Relaxed surfaces of Nb2Ti2O9 (Pmmn)

Miller indices refer to the conventional cell with roughly a = 15.1 Å, b = 3.8 Å, c = 6.5 Å. A slab's termination, or an adsorbate's site, needn't be the most stable one. Unless it was free, the lattice is the bulk crystal's, which may come from another functional.

A (110) slab (12 Nb, 54 O and 12 Ti atoms), relaxed in r2SCAN with the first 26 atoms held:
78
Lattice="6.4384 0 0 0 15.6379 0 0 0 24.6751" pbc="T T F"
O 1.672 4.343 11.066
O 4.766 12.162 11.066
O 5.483 5.613 11.384
O 0.955 13.432 11.384
Ti 1.16 6.438 11.59
Ti 5.279 14.257 11.59
O 2.853 7.007 11.732
O 3.585 14.826 11.732
Nb 4.681 7.622 11.885
Nb 1.757 15.441 11.885
O 6.252 0.066 11.951
O 0.186 7.885 11.951
O 2.125 1.614 12.338
O 4.313 9.433 12.338
O 6.252 3.162 12.724
O 0.186 10.981 12.724
Nb 1.757 3.425 12.79
Nb 4.681 11.244 12.79
O 3.585 4.04 12.943
O 2.853 11.859 12.943
Ti 5.279 4.609 13.086
Ti 1.16 12.428 13.086
O 0.955 5.434 13.292
O 5.483 13.253 13.292
O 4.766 6.704 13.609
O 1.672 14.523 13.609
O 6.368 7.671 7.228
O 0.07 15.49 7.228
O 2.965 7.603 7.438
O 3.474 15.422 7.438
O 1.711 4.928 7.662
O 4.727 12.747 7.662
Ti 1.395 6.761 7.924
Ti 5.044 14.58 7.924
Nb 1.734 0.006 8.142
O 1.816 2.011 8.139
Nb 4.704 7.825 8.142
O 4.622 9.83 8.139
O 4.86 5.868 8.447
O 1.579 13.687 8.447
Nb 1.76 3.649 9.013
Nb 4.678 11.467 9.013
O 6.325 3.524 9.355
O 0.113 11.343 9.355
O 3.584 3.623 9.61
O 1.15 6.676 9.64
O 2.854 11.441 9.61
O 5.288 14.495 9.64
Ti 5.022 4.668 9.745
Ti 1.417 12.487 9.745
O 1.72 0.149 9.974
O 4.719 7.968 9.974
O 1.72 3.079 14.701
O 4.719 10.898 14.701
Ti 1.417 6.379 14.93
Ti 5.022 14.198 14.93
O 5.288 4.371 15.035
O 1.15 12.19 15.035
O 2.854 7.424 15.065
O 3.584 15.243 15.065
O 0.113 7.523 15.32
O 6.325 15.342 15.32
Nb 4.678 7.399 15.662
Nb 1.76 15.217 15.662
O 1.579 5.179 16.228
O 4.86 12.998 16.228
O 1.816 1.217 16.536
Nb 1.734 3.222 16.533
O 4.622 9.036 16.536
Nb 4.704 11.041 16.533
Ti 5.044 4.286 16.751
Ti 1.395 12.105 16.751
O 4.727 6.119 17.013
O 1.711 13.938 17.013
O 3.474 3.444 17.237
O 2.965 11.263 17.237
O 0.07 3.376 17.447
O 6.368 11.195 17.447

A (100) slab (8 Nb, 36 O and 8 Ti atoms), relaxed in r2SCAN:
52
Lattice="7.4707 0 0 3.6268 6.5313 0 0 0 29.9519" pbc="T T F"
O 8.726 6.235 7.423
O 7.141 0.905 8.98
O 5.123 4.114 8.986
Nb 9.064 6.434 9.074
O 1.934 2.238 9.619
Nb 3.594 3.214 9.656
O 4.571 1.557 9.837
O 10.09 4.873 9.837
O 7.47 5.496 9.855
Ti 8 1.411 10.41
Ti 6.104 4.692 10.478
O 6.859 2.935 11.041
O 4.935 6.204 11.041
O 4.164 3.55 11.443
O 6.277 0.396 11.462
Ti 5.101 1.765 11.947
Ti 3.059 5.236 11.947
O 3.64 0.94 12.527
O 9.099 4.359 12.527
O 1.05 1.717 12.621
O 6.484 4.915 12.592
Nb 1.998 0.079 13.112
Nb 7.549 3.341 13.112
O 5.906 2.364 13.434
O 3.973 5.648 13.434
O 2.332 0.273 14.976
O 7.88 3.539 14.976
O 5.895 2.382 16.518
O 3.984 5.63 16.518
Nb 2 0.076 16.84
Nb 7.547 3.345 16.84
O 6.598 4.983 17.33
O 3.55 1.093 17.425
O 0.936 1.65 17.36
O 9.189 4.206 17.425
Ti 4.981 1.97 18.005
Ti 3.179 5.031 18.005
O 6.086 0.284 18.509
O 4.355 3.662 18.49
O 6.857 2.939 18.911
O 4.937 6.201 18.911
Ti 8.026 1.426 19.474
Ti 6.078 4.677 19.542
O 4.541 1.607 20.115
O 1.921 2.23 20.097
O 10.119 4.823 20.115
O 7.483 5.503 20.333
Nb 9.143 6.48 20.296
Nb 3.515 3.168 20.878
O 7.045 0.849 20.966
O 5.219 4.171 20.972
O 3.177 2.969 22.529

A (010) slab (12 Nb, 54 O and 12 Ti atoms), relaxed in r2SCAN with the first 26 atoms held:
78
Lattice="6.4384 0 0 0 15.1719 0 0 0 24.2531" pbc="T T F"
Ti 5.279 0.706 11.179
O 3.585 1.293 11.179
Nb 1.757 1.927 11.179
O 6.252 2.197 11.179
O 2.125 3.793 11.179
O 6.252 5.389 11.179
Nb 1.757 5.659 11.179
O 3.585 6.293 11.179
Ti 5.279 6.88 11.179
O 0.955 7.73 11.179
O 4.766 9.039 11.179
O 4.766 13.719 11.179
O 0.955 15.028 11.179
O 5.483 0.144 13.074
O 1.672 1.453 13.074
O 1.672 6.133 13.074
O 5.483 7.442 13.074
Ti 1.16 8.292 13.074
O 2.853 8.879 13.074
Nb 4.681 9.512 13.074
O 0.186 9.783 13.074
O 4.313 11.379 13.074
O 0.186 12.975 13.074
Nb 4.681 13.245 13.074
O 2.853 13.879 13.074
Ti 1.16 14.466 13.074
O 6.419 1.902 6.673
O 6.419 5.684 6.673
O 3.539 1.248 6.992
O 3.539 6.338 6.992
Ti 5.322 0.544 7.425
Nb 1.776 1.837 7.396
O 1.957 3.793 7.362
Nb 1.776 5.749 7.396
Ti 5.322 7.042 7.425
O 4.881 8.853 7.357
O 4.881 13.905 7.357
O 0.959 7.681 7.543
O 0.959 15.077 7.543
Nb 4.712 9.514 9.137
O 4.341 11.379 9.061
Nb 4.712 13.244 9.137
O 1.717 1.594 9.241
O 1.717 5.992 9.241
O 5.407 0.322 9.251
O 5.407 7.264 9.251
Ti 1.223 8.296 9.283
O 2.898 8.875 9.284
O 0.181 9.744 9.319
O 0.181 13.014 9.319
O 2.898 13.882 9.284
Ti 1.223 14.461 9.283
O 6.257 2.158 14.934
O 6.257 5.428 14.934
Ti 5.216 0.711 14.97
O 3.54 1.29 14.969
O 3.54 6.296 14.969
Ti 5.216 6.875 14.97
O 1.031 7.908 15.003
O 4.721 9.18 15.012
O 4.721 13.578 15.012
O 1.031 14.85 15.003
Nb 1.727 1.928 15.116
Nb 1.727 5.658 15.116
O 2.098 3.793 15.192
O 5.48 0.095 16.71
O 5.48 7.491 16.71
Ti 1.117 8.13 16.828
Ti 1.117 14.628 16.828
O 1.558 1.267 16.896
O 1.558 6.319 16.896
Nb 4.662 9.423 16.857
O 4.481 11.379 16.891
Nb 4.662 13.335 16.857
O 2.899 8.834 17.261
O 2.899 13.924 17.261
O 0.02 9.488 17.58
O 0.02 13.27 17.58

A (210) slab (16 Nb, 72 O and 16 Ti atoms), relaxed in r2SCAN with the first 49 atoms held:
104
Lattice="6.4384 0 0 0 16.9594 0 0 0 29.6383" pbc="T T F"
Ti 5.279 12.088 11.745
O 3.585 12.613 12.007
O 4.766 4.277 12.079
O 0.186 8.644 12.142
Nb 4.681 8.886 12.263
Nb 1.757 13.18 12.29
O 6.252 13.422 12.411
O 1.672 0.83 12.475
O 2.853 9.453 12.547
Ti 1.16 9.978 12.809
O 5.483 2.001 13.06
O 2.125 14.849 13.124
O 5.483 10.738 13.189
Ti 1.16 2.761 13.44
O 2.853 3.286 13.702
O 1.672 11.91 13.774
O 6.252 16.277 13.837
Nb 4.681 3.853 13.985
Nb 1.757 16.519 13.958
O 0.186 4.096 14.106
O 3.585 0.127 14.242
O 4.766 8.463 14.17
Ti 5.279 0.652 14.504
O 4.313 5.523 14.819
O 0.955 9.634 14.755
O 0.955 1.412 14.883
Ti 5.279 10.394 15.135
O 3.585 10.919 15.397
O 4.766 2.583 15.469
O 0.186 6.951 15.532
Nb 4.681 7.193 15.653
Nb 1.757 11.486 15.68
O 6.252 11.729 15.801
O 2.853 7.76 15.936
O 1.672 16.096 15.865
Ti 1.16 8.285 16.199
O 5.483 0.308 16.45
O 2.125 13.156 16.514
O 5.483 9.045 16.578
Ti 1.16 1.068 16.83
O 2.853 1.593 17.092
O 1.672 10.216 17.163
O 6.252 14.584 17.227
Nb 1.757 14.826 17.348
Nb 4.681 2.16 17.375
O 0.186 2.402 17.496
O 4.766 6.77 17.56
O 3.585 15.393 17.631
Ti 5.279 15.918 17.894
O 4.821 12.11 7.366
O 0.107 14.694 7.985
O 3.497 14.596 8.082
Ti 5.043 13.665 8.21
O 0 10.075 8.546
O 1.631 12.496 8.601
O 3.079 10.1 8.715
Nb 4.783 10.84 8.88
Nb 1.782 14.791 8.886
O 1.528 2.636 9.126
Ti 1.497 10.958 9.303
O 1.912 16.59 9.396
O 5.463 3.597 9.815
O 5.117 12.633 9.761
O 2.899 5.043 9.92
O 6.417 5.788 9.916
Ti 1.091 4.218 9.98
O 6.218 0.963 10.513
Nb 1.686 1.269 10.472
Nb 4.655 5.36 10.559
O 1.71 14.143 10.552
O 3.538 1.677 10.772
O 4.818 10.315 10.759
Ti 5.177 2.271 11.142
O 1.075 11.333 11.147
O 4.424 7.196 11.385
O 1.051 3.218 11.504
O 1.035 7.719 18.038
O 4.419 3.956 18.152
O 0.973 16.651 18.223
Ti 5.169 8.764 18.566
O 4.804 0.93 18.798
O 3.524 9.356 18.801
Nb 4.662 5.639 19.095
O 6.257 10.09 19.078
O 1.735 14.169 19.16
Nb 1.72 9.919 19.293
Ti 1.128 6.844 19.636
O 6.431 5.286 19.696
O 2.903 6.032 19.707
O 5.466 15.366 19.73
O 5.466 7.47 19.836
O 2.017 11.506 20.156
Ti 1.246 16.536 20.194
O 2.929 0.005 20.362
O 1.533 8.451 20.492
O 0.221 0.873 20.773
Nb 1.776 13.437 20.896
Nb 4.703 0.621 20.964
Ti 5.29 14.52 21.354
O 3.564 13.677 21.471
O 1.087 15.173 21.467
O 0.052 12.991 21.552
O 4.287 2.067 21.76
O 4.942 16.049 22.217
